Relaxed point defects in BiSbS3 (Pnma)

Each is one defect in a periodic cell, named by the atoms that it adds and removes. Nearby atoms may have rearranged, and its site needn't be the most stable one. Unless it was free, the lattice is the bulk crystal's, which may come from another functional.

One S vacancy (Bi12S35Sb12), relaxed in HSE06+D3(BJ):
59
Lattice="0 0 10.949 10.9759 0 10.949 0 11.6266 0" pbc="T T T"
Bi 0.146 0.969 1.875
Bi 0.039 4.847 1.865
Bi 0.039 8.717 1.865
S 2.276 4.845 3.395
S 2.276 8.719 3.395
S 2.377 0.969 3.465
Sb 1.703 2.951 5.066
Sb 1.715 6.782 5.065
Sb 1.703 10.613 5.066
S 4.103 4.805 6.114
S 4.103 8.759 6.114
S 0.542 4.848 6.837
S 0.542 8.717 6.837
S 0.558 0.969 6.853
Bi 5.405 2.655 7.301
Bi 5.404 6.782 7.264
Bi 5.405 10.909 7.301
S 3.155 2.853 8.792
S 3.161 6.782 8.838
S 3.155 10.712 8.792
S 6.058 0.969 9.574
S 6.06 4.856 9.565
S 6.06 8.709 9.565
S 9.619 0.969 10.322
S 9.584 4.848 10.276
S 9.584 8.716 10.276
Sb 3.732 0.969 10.455
Sb 3.785 4.861 10.476
Sb 3.785 8.704 10.476
Sb 7.192 2.987 11.338
Sb 7.167 6.782 11.327
Sb 7.192 10.577 11.338
S 1.381 2.92 11.603
S 1.352 6.782 11.612
S 1.381 10.645 11.603
S 4.911 2.906 12.283
S 4.868 6.782 12.272
S 4.911 10.659 12.283
S 7.814 0.969 12.968
S 7.761 4.849 13.014
S 7.761 8.716 13.014
Bi 5.633 0.969 14.351
Bi 5.499 4.834 14.585
Bi 5.499 8.73 14.585
S 10.415 2.906 15.066
S 10.392 6.782 15.06
S 10.415 10.659 15.066
S 6.811 2.88 15.737
S 6.843 6.782 15.727
S 6.811 10.685 15.737
Sb 9.231 4.844 16.848
Sb 9.231 8.721 16.848
Sb 9.25 0.969 16.858
S 8.627 2.888 18.504
S 8.651 6.782 18.493
S 8.627 10.676 18.504
Bi 10.888 2.899 20.029
Bi 10.896 6.782 20.036
Bi 10.888 10.666 20.029
